Relaxed structures: Pm-3n Cr3Si(111) on P6222 NbSi2(0001)

4 cells of Cr3Si(111) on 7 of NbSi2(0001), with [1-10] along [5-4-10]; the film is strained by +0.2% and +0.2% in the plane and +0.0% along its normal. The learned potential PET-MAD placed the film on the substrate, for up to three pairs of terminations. DFT then relaxed up to 6 Å on each side of the interface, with the rest of the substrate held and the rest of the film rigid, and the same atoms of each slab alone.

The interface (108 Cr, 42 Nb and 120 Si atoms), relaxed in r2SCAN+rVV10:
270
Lattice="-2.3923 12.4306 0 -9.5691 -8.2871 0 0 0 38.4" pbc="T T F"
Si -9.63 -6.917 7.317
Si -7.123 -5.508 7.314
Si -7.238 -2.773 7.317
Si -9.515 -1.365 7.314
Si -4.73 -1.365 7.314
Si -9.63 1.371 7.317
Si -4.846 1.371 7.317
Si -7.123 2.779 7.314
Si -2.338 2.779 7.314
Si -7.238 5.514 7.317
Si -2.454 5.514 7.317
Si -4.73 6.922 7.314
Si -4.846 9.658 7.317
Si -2.338 11.066 7.314
Nb -9.568 -4.14 7.377
Nb -4.784 -4.14 7.377
Nb -7.176 0.003 7.377
Nb -2.391 0.003 7.377
Nb -9.568 4.147 7.377
Nb -4.784 4.147 7.377
Nb -2.391 8.29 7.377
Nb -8.377 -6.213 9.512
Si -6.039 -4.795 9.494
Si -8.323 -3.486 9.498
Nb -5.985 -2.069 9.512
Si -8.431 -0.651 9.494
Si -3.646 -0.651 9.494
Si -10.715 0.658 9.498
Si -5.931 0.658 9.498
Si -1.146 0.658 9.498
Nb -8.377 2.074 9.512
Nb -3.592 2.074 9.512
Si -10.823 3.492 9.494
Si -6.039 3.492 9.494
Si -1.254 3.492 9.494
Si -8.323 4.801 9.498
Si -3.539 4.801 9.498
Nb -5.985 6.218 9.512
Nb -1.2 6.218 9.512
Si -3.646 7.636 9.494
Si -5.931 8.945 9.498
Nb -3.592 10.361 9.512
Si -8.321 -4.796 11.684
Si -6.029 -3.487 11.681
Nb -8.373 -2.07 11.679
Nb -3.588 -2.07 11.679
Si -10.713 -0.652 11.684
Si -5.929 -0.653 11.684
Si -1.144 -0.652 11.684
Si -8.422 0.657 11.681
Si -3.637 0.657 11.681
Nb -10.765 2.074 11.679
Nb -5.981 2.074 11.679
Nb -1.196 2.074 11.679
Si -8.321 3.491 11.684
Si -3.537 3.491 11.684
Si -10.814 4.8 11.681
Si -6.029 4.8 11.681
Si -1.245 4.801 11.681
Nb -8.373 6.218 11.679
Nb -3.588 6.217 11.679
Si -5.929 7.635 11.684
Si -3.637 8.944 11.681
Nb -7.2 -0.018 13.834
Si -9.577 -6.973 13.869
Si -7.178 -5.462 13.861
Nb -9.579 -4.143 13.88
Si -7.166 -2.82 13.879
Si -9.568 -1.311 13.909
Si -4.796 -1.327 13.88
Nb -2.401 0.005 13.9
Si -9.56 1.332 13.905
Si -4.806 1.307 13.865
Si -7.18 2.816 13.899
Si -2.384 2.846 13.858
Nb -4.775 4.144 13.88
Nb -9.55 4.164 13.883
Si -7.166 5.463 13.906
Si -2.381 5.48 13.893
Si -4.779 6.975 13.896
Nb -7.169 8.279 13.899
Nb -2.394 8.307 13.87
Si -4.788 9.595 13.862
Si -2.379 11.138 13.853
Nb -8.38 -6.23 16.048
Si -8.305 -3.533 16.008
Si -6.022 0.612 15.973
Nb -3.588 2.088 15.998
Si -10.795 3.517 16.04
Nb -3.595 10.414 16.011
Si -6.008 -4.916 16.057
Nb -10.732 -2.094 16.093
Nb -5.981 -2.088 16.073
Si -3.71 -0.653 16.115
Si -10.646 0.625 16.085
Si -1.145 0.728 16.108
Nb -8.366 2.09 16.121
Si -6.039 3.501 16.091
Si -1.258 3.458 16.121
Si -8.26 4.778 16.139
Si -3.53 4.855 16.101
Nb -5.953 6.227 16.094
Si -3.575 7.585 16.078
Si -5.926 8.98 16.095
Si -8.391 -0.621 16.178
Si -3.719 9.018 18.033
Si -6.102 -3.656 18.133
Nb -5.803 1.93 18.087
Si -3.585 3.54 18.149
Si -8.264 -4.919 18.24
Nb -8.389 -2.267 18.168
Si -1.374 -0.622 18.228
Nb -10.914 2.146 18.152
Si -10.793 4.852 18.243
Si -3.441 0.75 18.255
Si -1.222 4.72 18.294
Si -5.999 7.621 18.296
Nb -3.668 -2.044 18.364
Nb -8.268 6.114 18.408
Nb -3.554 6.296 18.412
Nb -1.208 2.085 18.466
Si -8.293 3.02 18.766
Si -9.562 -0.035 18.895
Si -6.036 4.283 18.993
Si -6.064 -1.685 19.506
Si -2.289 8.393 19.698
Cr -4.779 8.734 20.143
Cr -5.048 -4.219 20.158
Cr -9.233 -4.093 20.191
Cr -4.451 0.027 20.242
Cr -9.57 4.553 20.232
Cr -5.58 6.156 20.234
Cr -1.355 6.188 20.15
Cr -2.51 12.239 20.158
Cr -3.677 2.488 20.253
Cr -8.338 -1.453 20.444
Cr -10.218 1.947 20.44
Cr -6.327 2.086 20.431
Si -7.171 -5.416 20.652
Si -2.31 -1.244 20.655
Si -3.476 4.944 20.757
Si -8.255 0.82 20.976
Cr -9.262 -6.642 21.32
Cr -2.365 1.195 21.348
Cr -1.414 3.702 21.333
Cr -7.148 -2.993 21.402
Cr -4.439 -2.455 21.37
Cr -7.428 5.798 21.36
Cr -6.193 -0.333 21.504
Cr -8.302 3.256 21.463
Cr -5.636 3.765 21.489
Cr -3.563 7.372 21.457
Cr -2.615 10.011 21.469
Cr -10.401 -0.411 21.559
Si -5.956 7.731 22.072
Si -9.542 -2.668 22.157
Si -4.725 1.511 22.207
Si -10.702 3.608 22.173
Cr -8.601 -4.897 22.695
Cr -5.941 -4.41 22.702
Cr -3.802 -0.743 22.727
Cr -1.159 -0.235 22.703
Cr -3.241 3.426 22.732
Cr -9.238 5.513 22.721
Cr -5.004 5.506 22.741
Cr -2.343 5.977 22.747
Cr -4.469 9.643 22.701
Cr -8.043 -0.74 22.847
Cr -9.8 1.35 22.836
Cr -7.119 1.865 22.875
Si -5.922 -1.968 23.343
Si -1.143 2.192 23.314
Si -7.131 4.306 23.376
Si -2.369 8.427 23.382
Cr -8.624 -7.277 24.028
Cr -8.015 -3.176 24.026
Cr -3.839 -3.154 24.015
Cr -3.211 0.981 24.035
Cr -1.149 4.596 24.035
Cr -7.125 6.7 24.017
Cr -4.446 7.205 24.023
Cr -2.357 10.843 24.034
Cr -9.831 -1.083 24.075
Cr -5.927 0.456 24.087
Cr -9.205 3.078 24.08
Cr -5.022 3.084 24.053
Si -7.125 -5.394 24.696
Si -2.336 -1.261 24.696
Si -3.535 4.961 24.708
Si -8.324 0.815 24.753
Cr -9.53 -5.061 25.312
Cr -5.623 -3.489 25.309
Cr -7.413 -1.452 25.334
Cr -4.734 -0.921 25.329
Cr -0.845 0.657 25.31
Cr -10.733 1.167 25.34
Cr -6.814 2.736 25.343
Cr -2.624 2.704 25.317
Cr -8.615 4.792 25.332
Cr -5.938 5.309 25.323
Cr -2.046 6.866 25.329
Cr -3.837 8.925 25.321
Si -9.517 -2.635 25.967
Si -4.732 1.509 25.967
Si -10.713 3.581 25.967
Si -5.928 7.724 25.967
Cr -8.325 -6.452 26.629
Cr -7.437 -3.831 26.629
Cr -3.54 -2.308 26.629
Cr -9.521 -0.236 26.629
Cr -6.808 0.306 26.63
Cr -2.652 0.312 26.629
Cr -8.633 2.384 26.629
Cr -4.736 3.907 26.629
Cr -2.023 4.45 26.63
Cr -8.004 6.522 26.63
Cr -3.849 6.528 26.629
Cr -3.219 10.665 26.63
Si -5.928 -1.943 27.302
Si -1.143 2.2 27.302
Si -7.124 4.272 27.302
Si -2.34 8.415 27.302
Cr -9.207 -4.172 27.893
Cr -5.023 -4.208 27.892
Cr -8.342 -1.597 27.892
Cr -0.239 -0.064 27.892
Cr -4.422 -0.029 27.893
Cr -10.403 2.043 27.893
Cr -6.22 2.008 27.892
Cr -3.558 2.547 27.892
Cr -9.538 4.618 27.892
Cr -5.618 6.187 27.893
Cr -1.435 6.151 27.892
Cr -4.754 8.762 27.892
Si -7.125 -5.397 28.481
Si -2.34 -1.253 28.481
Si -8.321 0.819 28.481
Si -3.536 4.962 28.481
Cr -9.179 -6.517 29.273
Cr -7.068 -3.057 29.267
Cr -4.394 -2.374 29.273
Cr -6.323 -0.4 29.271
Cr -10.375 -0.302 29.273
Cr -2.284 1.086 29.267
Cr -8.264 3.158 29.267
Cr -1.538 3.744 29.271
Cr -5.59 3.842 29.273
Cr -7.519 5.816 29.271
Cr -3.48 7.301 29.267
Cr -2.734 9.959 29.271
Si -9.516 -2.633 29.785
Si -4.731 1.51 29.785
Si -10.712 3.582 29.785
Si -5.928 7.726 29.785
Cr -8.602 -4.896 30.376
Cr -5.949 -4.367 30.375
Cr -3.818 -0.752 30.376
Cr -8.016 -0.715 30.375
Cr -1.164 -0.223 30.375
Cr -9.799 1.32 30.376
Cr -7.145 1.848 30.375
Cr -3.232 3.429 30.375
Cr -9.212 5.501 30.375
Cr -5.014 5.463 30.376
Cr -2.36 5.992 30.375
Cr -4.428 9.644 30.375
Si -5.933 -1.945 31.149
Si -1.148 2.198 31.149
Si -7.129 4.27 31.149
Si -2.344 8.414 31.149

The strained slab of Pm-3n Cr3Si(111) alone (108 Cr and 36 Si atoms), relaxed in r2SCAN+rVV10:
144
Lattice="-2.3923 12.4306 0 -9.5691 -8.2871 0 0 0 24" pbc="T T F"
Cr -5.023 -4.268 6.577
Cr -9.188 -4.153 6.575
Cr -8.403 -1.605 6.577
Cr -0.239 -0.124 6.577
Cr -4.403 -0.01 6.575
Cr -6.219 1.947 6.577
Cr -10.384 2.062 6.575
Cr -3.619 2.538 6.577
Cr -9.599 4.61 6.577
Cr -1.435 6.091 6.577
Cr -5.599 6.205 6.575
Cr -4.815 8.753 6.577
Si -7.139 -5.416 7.027
Si -2.355 -1.272 7.027
Si -8.335 0.8 7.027
Si -3.551 4.943 7.027
Cr -9.269 -6.727 7.607
Cr -7.208 -2.916 7.604
Cr -4.484 -2.584 7.607
Cr -10.465 -0.512 7.607
Cr -6.134 -0.387 7.603
Cr -2.424 1.228 7.604
Cr -8.404 3.3 7.604
Cr -5.681 3.632 7.607
Cr -1.35 3.757 7.603
Cr -7.33 5.828 7.603
Cr -3.62 7.443 7.604
Cr -2.546 9.972 7.603
Si -9.531 -2.653 8.457
Si -4.746 1.49 8.457
Si -10.727 3.562 8.457
Si -5.942 7.706 8.457
Cr -8.603 -4.911 9.004
Cr -5.971 -4.399 9.006
Cr -3.819 -0.767 9.004
Cr -8.041 -0.719 9.003
Cr -1.187 -0.255 9.006
Cr -9.8 1.304 9.004
Cr -7.167 1.817 9.006
Cr -3.256 3.424 9.003
Cr -5.015 5.448 9.004
Cr -9.237 5.496 9.003
Cr -2.383 5.96 9.006
Cr -4.453 9.64 9.003
Si -5.945 -1.96 9.573
Si -1.16 2.184 9.573
Si -7.141 4.255 9.573
Si -2.356 8.399 9.573
Cr -8.627 -7.291 10.28
Cr -8.021 -3.193 10.281
Cr -3.842 -3.147 10.28
Cr -9.823 -1.075 10.28
Cr -5.97 0.452 10.28
Cr -3.236 0.951 10.281
Cr -9.217 3.022 10.281
Cr -5.038 3.068 10.28
Cr -1.185 4.596 10.28
Cr -7.166 6.668 10.28
Cr -4.432 7.166 10.281
Cr -2.381 10.811 10.28
Si -7.141 -5.417 10.965
Si -2.356 -1.273 10.965
Si -8.337 0.798 10.965
Si -3.552 4.942 10.965
Cr -9.548 -5.08 11.564
Cr -5.646 -3.498 11.562
Cr -7.421 -1.454 11.564
Cr -4.764 -0.936 11.564
Cr -0.861 0.646 11.562
Cr -10.744 1.135 11.564
Cr -6.842 2.718 11.562
Cr -2.637 2.69 11.564
Cr -8.618 4.762 11.564
Cr -5.96 5.279 11.564
Cr -2.057 6.861 11.562
Cr -3.833 8.905 11.564
Si -9.532 -2.653 12.206
Si -4.747 1.491 12.206
Si -10.728 3.563 12.206
Si -5.944 7.706 12.206
Cr -8.34 -6.47 12.868
Cr -7.452 -3.849 12.869
Cr -3.555 -2.326 12.868
Cr -9.536 -0.255 12.868
Cr -6.823 0.288 12.87
Cr -2.668 0.294 12.869
Cr -8.648 2.366 12.869
Cr -4.751 3.889 12.868
Cr -2.038 4.432 12.87
Cr -8.019 6.503 12.87
Cr -3.864 6.509 12.869
Cr -3.235 10.647 12.87
Si -5.943 -1.962 13.541
Si -1.159 2.182 13.541
Si -7.139 4.254 13.541
Si -2.355 8.397 13.541
Cr -9.222 -4.19 14.133
Cr -5.039 -4.226 14.131
Cr -8.358 -1.615 14.131
Cr -0.254 -0.082 14.131
Cr -4.437 -0.047 14.133
Cr -10.418 2.025 14.133
Cr -6.235 1.99 14.131
Cr -3.573 2.529 14.131
Cr -9.554 4.6 14.131
Cr -1.45 6.133 14.131
Cr -5.633 6.169 14.133
Cr -4.769 8.744 14.131
Si -7.14 -5.415 14.721
Si -2.355 -1.271 14.721
Si -8.336 0.801 14.721
Si -3.552 4.944 14.721
Cr -9.194 -6.535 15.512
Cr -7.083 -3.076 15.506
Cr -4.409 -2.392 15.512
Cr -6.338 -0.418 15.511
Cr -10.39 -0.32 15.512
Cr -2.299 1.068 15.506
Cr -8.279 3.14 15.506
Cr -1.553 3.726 15.511
Cr -5.605 3.824 15.512
Cr -7.534 5.798 15.511
Cr -3.495 7.283 15.506
Cr -2.749 9.941 15.511
Si -9.531 -2.651 16.024
Si -4.747 1.492 16.024
Si -10.727 3.564 16.024
Si -5.943 7.708 16.024
Cr -8.618 -4.914 16.616
Cr -5.964 -4.385 16.615
Cr -3.833 -0.77 16.616
Cr -8.031 -0.733 16.615
Cr -1.179 -0.241 16.615
Cr -9.814 1.302 16.616
Cr -7.16 1.83 16.615
Cr -3.247 3.411 16.615
Cr -5.029 5.445 16.616
Cr -9.227 5.483 16.615
Cr -2.375 5.974 16.615
Cr -4.443 9.626 16.615
Si -5.948 -1.964 17.389
Si -1.163 2.18 17.389
Si -7.144 4.252 17.389
Si -2.359 8.395 17.389

The interface (108 Cr, 42 Nb and 120 Si atoms), relaxed in r2SCAN+rVV10:
270
Lattice="-2.3923 12.4306 0 -9.5691 -8.2871 0 0 0 38.4" pbc="T T F"
Si -9.63 -6.917 7.605
Si -7.123 -5.508 7.603
Si -7.238 -2.773 7.605
Si -9.515 -1.365 7.603
Si -4.73 -1.365 7.603
Si -9.63 1.371 7.605
Si -4.846 1.371 7.605
Si -7.123 2.779 7.603
Si -2.338 2.779 7.603
Si -7.238 5.514 7.605
Si -2.454 5.514 7.605
Si -4.73 6.922 7.603
Si -4.846 9.658 7.605
Si -2.338 11.066 7.603
Nb -9.568 -4.14 7.665
Nb -4.784 -4.14 7.665
Nb -7.176 0.003 7.665
Nb -2.391 0.003 7.665
Nb -9.568 4.147 7.665
Nb -4.784 4.147 7.665
Nb -2.391 8.29 7.665
Nb -8.377 -6.213 9.801
Si -6.039 -4.795 9.782
Si -8.323 -3.486 9.786
Nb -5.985 -2.069 9.801
Si -8.431 -0.651 9.782
Si -3.646 -0.651 9.782
Si -10.715 0.658 9.786
Si -5.931 0.658 9.786
Si -1.146 0.658 9.786
Nb -8.377 2.074 9.801
Nb -3.592 2.074 9.801
Si -10.823 3.492 9.782
Si -6.039 3.492 9.782
Si -1.254 3.492 9.782
Si -8.323 4.801 9.786
Si -3.539 4.801 9.786
Nb -5.985 6.218 9.801
Nb -1.2 6.218 9.801
Si -3.646 7.636 9.782
Si -5.931 8.945 9.786
Nb -3.592 10.361 9.801
Si -8.321 -4.796 11.972
Si -6.029 -3.487 11.969
Nb -8.373 -2.07 11.968
Nb -3.588 -2.07 11.968
Si -10.713 -0.652 11.972
Si -5.929 -0.653 11.972
Si -1.144 -0.652 11.972
Si -8.422 0.657 11.969
Si -3.637 0.657 11.969
Nb -10.765 2.074 11.968
Nb -5.981 2.074 11.968
Nb -1.196 2.074 11.968
Si -8.321 3.491 11.972
Si -3.537 3.491 11.972
Si -10.814 4.8 11.969
Si -6.029 4.8 11.969
Si -1.245 4.801 11.969
Nb -8.373 6.218 11.968
Nb -3.588 6.217 11.968
Si -5.929 7.635 11.972
Si -3.637 8.944 11.969
Si -7.173 5.458 14.139
Si -2.389 5.455 14.147
Si -4.791 6.978 14.141
Nb -2.382 8.285 14.147
Si -9.562 -6.968 14.171
Si -7.186 -5.461 14.166
Nb -9.56 -4.141 14.188
Nb -4.782 -4.127 14.171
Si -7.173 -2.832 14.172
Si -9.573 -1.32 14.15
Si -4.786 -1.304 14.168
Nb -7.174 -0.006 14.179
Nb -2.399 0.003 14.177
Si -9.559 1.316 14.165
Si -4.794 1.307 14.165
Si -7.179 2.827 14.171
Si -2.395 2.827 14.152
Nb -9.572 4.143 14.158
Nb -4.8 4.135 14.155
Si -4.785 9.614 14.159
Si -2.39 11.117 14.171
Si -6.05 -4.789 16.33
Si -8.428 -0.743 16.348
Si -10.706 0.642 16.344
Nb -3.591 2.064 16.348
Si -3.519 4.74 16.291
Si -8.297 4.83 16.316
Nb -5.984 6.231 16.314
Si -3.66 7.682 16.282
Nb -8.37 -6.225 16.395
Si -8.315 -3.471 16.428
Nb -5.984 -2.036 16.373
Si -3.628 -0.687 16.404
Si -5.94 0.694 16.413
Si -1.119 0.658 16.354
Nb -8.354 2.058 16.354
Si -10.82 3.482 16.355
Si -6.072 3.478 16.406
Si -1.266 3.488 16.369
Nb -1.212 6.2 16.355
Si -5.912 8.993 16.388
Nb -3.593 10.359 16.355
Nb -3.624 6.208 18.291
Si -8.598 -4.867 18.53
Si -5.695 -3.434 18.496
Si -0.931 -0.728 18.539
Si -8.46 0.495 18.457
Si -3.742 0.736 18.465
Nb -10.7 2.017 18.512
Nb -1.274 2.068 18.539
Si -8.472 3.642 18.489
Nb -8.308 6.268 18.51
Si -10.689 -0.691 18.572
Si -3.775 3.5 18.566
Si -1.302 4.808 18.608
Si -5.899 4.908 18.604
Si -5.916 7.658 18.598
Si -3.605 8.892 18.6
Si -6.003 -0.749 18.698
Nb -8.332 -2.129 18.75
Nb -3.509 -1.999 18.767
Nb -6.095 2.069 18.75
Si -10.747 4.839 18.966
Si -7.101 -4.255 20.226
Si -2.323 0.09 20.242
Si -8.531 2.057 20.269
Cr -9.629 -3.899 20.612
Cr -7.48 -0.195 20.598
Cr -4.815 0.332 20.571
Cr -2.585 3.933 20.575
Cr -6.963 4.03 20.595
Si -3.606 6.223 20.614
Cr -2.156 8.243 20.601
Cr -5.668 -2.261 20.68
Cr -6.101 6.468 20.679
Cr -3.803 10.15 20.722
Cr -0.725 1.893 20.924
Cr -10.89 2.524 20.906
Cr -8.787 5.895 20.898
Si -9.648 -1.389 21.137
Si -4.764 2.79 21.141
Si -5.963 8.916 21.19
Si -10.772 4.803 21.529
Cr -7.497 -2.567 21.935
Cr -3.614 -1.065 21.935
Cr -6.864 1.528 21.933
Cr -5.65 -4.727 22.039
Cr -9.662 1.007 22.048
Cr -2.676 1.614 22.027
Cr -8.399 -5.184 22.091
Cr -0.905 -0.539 22.106
Cr -8.671 3.617 22.096
Cr -4.889 5.096 22.119
Cr -2.012 5.641 22.118
Cr -3.92 7.86 22.138
Si -5.989 -0.694 22.559
Si -1.197 3.452 22.689
Si -7.207 5.488 22.698
Si -2.419 9.663 22.726
Cr -5.064 -2.925 23.248
Cr -8.384 -0.401 23.233
Cr -4.533 1.214 23.229
Cr -9.288 -2.925 23.263
Cr -6.278 3.256 23.256
Cr -3.595 3.747 23.283
Cr -5.73 7.424 23.301
Cr -1.485 7.426 23.284
Cr -4.83 10 23.286
Cr -0.309 1.208 23.385
Cr -10.484 3.259 23.392
Cr -9.577 5.863 23.381
Si -7.173 -4.114 23.92
Si -2.451 -0.008 23.922
Si -8.363 2.02 23.924
Si -3.605 6.198 23.946
Cr -9.274 -5.341 24.617
Cr -7.182 -1.722 24.55
Cr -4.519 -1.216 24.557
Cr -6.287 0.835 24.552
Cr -10.468 0.858 24.607
Cr -2.405 2.393 24.595
Cr -8.375 4.453 24.621
Cr -5.697 4.985 24.601
Cr -1.503 4.996 24.603
Cr -7.509 7.068 24.607
Cr -3.608 8.62 24.613
Cr -2.733 11.214 24.627
Si -9.574 -1.393 25.236
Si -4.804 2.739 25.233
Si -6.005 8.972 25.244
Si -10.779 4.824 25.283
Cr -6.893 -5.71 25.89
Cr -8.687 -3.638 25.89
Cr -5.996 -3.12 25.89
Cr -2.109 -1.567 25.89
Cr -8.089 0.505 25.89
Cr -3.903 0.505 25.89
Cr -1.212 1.023 25.89
Cr -9.883 2.577 25.89
Cr -7.192 3.095 25.89
Cr -3.305 4.649 25.89
Cr -5.099 6.721 25.89
Cr -2.408 7.238 25.89
Si -5.995 -0.703 26.514
Si -1.211 3.441 26.514
Si -7.191 5.512 26.514
Si -2.407 9.656 26.514
Cr -8.7 -6.035 27.167
Cr -8.065 -1.909 27.167
Cr -3.916 -1.892 27.167
Cr -9.896 0.18 27.167
Cr -6.005 1.692 27.166
Cr -3.28 2.235 27.167
Cr -9.261 4.306 27.167
Cr -5.112 4.323 27.167
Cr -1.221 5.835 27.166
Cr -7.201 7.907 27.166
Cr -4.476 8.45 27.167
Cr -2.417 12.051 27.166
Si -7.19 -4.155 27.84
Si -2.406 -0.011 27.84
Si -8.386 2.061 27.84
Si -3.602 6.204 27.84
Cr -9.607 -3.817 28.456
Cr -5.691 -2.234 28.457
Cr -7.473 -0.201 28.455
Cr -4.822 0.326 28.456
Cr -0.906 1.91 28.457
Cr -10.803 2.398 28.456
Cr -2.688 3.942 28.455
Cr -6.887 3.981 28.457
Cr -8.669 6.014 28.455
Cr -6.019 6.542 28.456
Cr -2.102 8.125 28.457
Cr -3.885 10.158 28.455
Si -9.583 -1.393 28.964
Si -4.798 2.75 28.964
Si -10.779 4.822 28.964
Si -5.994 8.966 28.964
Cr -8.306 -5.283 29.821
Cr -5.654 -4.559 29.827
Cr -7.61 -2.625 29.827
Cr -3.522 -1.14 29.821
Cr -0.87 -0.415 29.827
Cr -9.503 0.932 29.821
Cr -2.826 1.519 29.827
Cr -6.851 1.656 29.827
Cr -8.806 3.591 29.827
Cr -4.718 5.076 29.821
Cr -2.066 5.8 29.827
Cr -4.022 7.734 29.827
Si -5.994 -0.701 30.396
Si -1.21 3.442 30.396
Si -7.19 5.514 30.396
Si -2.406 9.658 30.396
Cr -5.031 -2.953 30.86
Cr -9.315 -2.889 30.859
Cr -8.424 -0.411 30.859
Cr -0.246 1.19 30.86
Cr -4.53 1.254 30.859
Cr -10.511 3.326 30.859
Cr -6.227 3.262 30.86
Cr -3.639 3.732 30.859
Cr -9.62 5.804 30.859
Cr -1.443 7.406 30.86
Cr -5.727 7.47 30.859
Cr -4.835 9.948 30.859

The strained slab of Pm-3n Cr3Si(111) alone (108 Cr and 36 Si atoms), relaxed in r2SCAN+rVV10:
144
Lattice="-2.3923 12.4306 0 -9.5691 -8.2871 0 0 0 24" pbc="T T F"
Si -7.194 -4.154 6.628
Si -2.409 -0.011 6.628
Si -8.39 2.061 6.628
Si -3.605 6.204 6.628
Cr -9.642 -3.782 7.357
Cr -5.65 -2.217 7.352
Cr -7.484 -0.248 7.356
Cr -4.857 0.361 7.357
Cr -0.866 1.927 7.352
Cr -10.838 2.433 7.357
Cr -2.699 3.895 7.356
Cr -6.846 3.998 7.352
Cr -8.68 5.967 7.356
Cr -6.053 6.577 7.357
Cr -2.062 8.142 7.352
Cr -3.895 10.11 7.356
Si -9.587 -1.391 7.944
Si -4.803 2.753 7.944
Si -10.783 4.825 7.944
Si -5.999 8.968 7.944
Cr -8.47 -5.115 8.47
Cr -5.725 -4.779 8.472
Cr -7.389 -2.568 8.472
Cr -3.685 -0.972 8.47
Cr -0.94 -0.635 8.472
Cr -9.666 1.1 8.47
Cr -6.921 1.437 8.472
Cr -2.604 1.575 8.472
Cr -8.585 3.647 8.472
Cr -4.881 5.243 8.47
Cr -2.136 5.58 8.472
Cr -3.801 7.79 8.472
Si -5.997 -0.703 9.245
Si -1.213 3.441 9.245
Si -7.193 5.513 9.245
Si -2.409 9.656 9.245
Cr -9.3 -2.936 9.855
Cr -5.086 -2.943 9.856
Cr -8.394 -0.373 9.858
Cr -4.515 1.208 9.855
Cr -0.301 1.201 9.856
Cr -10.496 3.28 9.855
Cr -6.282 3.272 9.856
Cr -3.609 3.771 9.858
Cr -9.59 5.842 9.858
Cr -5.711 7.423 9.855
Cr -1.498 7.416 9.856
Cr -4.805 9.986 9.858
Si -7.195 -4.154 10.43
Si -2.411 -0.011 10.43
Si -8.391 2.061 10.43
Si -3.607 6.205 10.43
Cr -9.273 -5.378 11.116
Cr -7.214 -1.741 11.113
Cr -4.488 -1.235 11.116
Cr -10.469 0.837 11.116
Cr -6.294 0.871 11.114
Cr -2.43 2.402 11.113
Cr -8.41 4.474 11.113
Cr -5.684 4.981 11.116
Cr -1.51 5.015 11.114
Cr -7.491 7.087 11.114
Cr -3.626 8.618 11.113
Cr -2.706 11.23 11.114
Si -9.587 -1.394 11.795
Si -4.803 2.75 11.795
Si -10.783 4.822 11.795
Si -5.999 8.965 11.795
Cr -6.896 -5.709 12.418
Cr -8.69 -3.637 12.418
Cr -5.999 -3.119 12.418
Cr -2.111 -1.565 12.418
Cr -8.092 0.507 12.418
Cr -3.905 0.507 12.418
Cr -1.214 1.024 12.418
Cr -9.886 2.578 12.418
Cr -7.195 3.096 12.418
Cr -3.307 4.65 12.418
Cr -5.102 6.722 12.418
Cr -2.41 7.24 12.418
Si -5.998 -0.702 13.042
Si -1.213 3.442 13.042
Si -7.194 5.514 13.042
Si -2.409 9.657 13.042
Cr -8.703 -6.034 13.696
Cr -8.068 -1.908 13.695
Cr -3.918 -1.89 13.696
Cr -9.899 0.181 13.696
Cr -6.008 1.693 13.694
Cr -3.283 2.236 13.695
Cr -9.264 4.308 13.695
Cr -5.114 4.325 13.696
Cr -1.224 5.837 13.694
Cr -7.204 7.909 13.694
Cr -4.479 8.451 13.695
Cr -2.42 12.052 13.694
Si -7.193 -4.153 14.368
Si -2.408 -0.009 14.368
Si -8.389 2.062 14.368
Si -3.604 6.206 14.368
Cr -9.61 -3.816 14.984
Cr -5.693 -2.233 14.986
Cr -7.476 -0.2 14.983
Cr -4.825 0.328 14.984
Cr -0.909 1.911 14.986
Cr -10.806 2.4 14.984
Cr -2.691 3.944 14.983
Cr -6.889 3.983 14.986
Cr -8.672 6.015 14.983
Cr -6.021 6.543 14.984
Cr -2.105 8.126 14.986
Cr -3.887 10.159 14.983
Si -9.586 -1.392 15.492
Si -4.801 2.752 15.492
Si -10.782 4.824 15.492
Si -5.997 8.967 15.492
Cr -8.309 -5.282 16.349
Cr -3.525 -1.138 16.349
Cr -9.505 0.934 16.349
Cr -4.721 5.077 16.349
Cr -5.657 -4.557 16.355
Cr -7.613 -2.623 16.355
Cr -0.873 -0.414 16.355
Cr -2.828 1.52 16.355
Cr -6.853 1.658 16.355
Cr -8.809 3.592 16.355
Cr -2.069 5.801 16.355
Cr -4.024 7.736 16.355
Si -5.997 -0.7 16.924
Si -1.212 3.444 16.924
Si -7.193 5.515 16.924
Si -2.408 9.659 16.924
Cr -5.034 -2.952 17.388
Cr -9.318 -2.888 17.387
Cr -8.427 -0.41 17.387
Cr -0.249 1.192 17.388
Cr -4.533 1.256 17.387
Cr -10.514 3.328 17.387
Cr -6.23 3.264 17.388
Cr -3.642 3.734 17.387
Cr -9.623 5.806 17.387
Cr -1.445 7.407 17.388
Cr -5.729 7.471 17.387
Cr -4.838 9.949 17.387
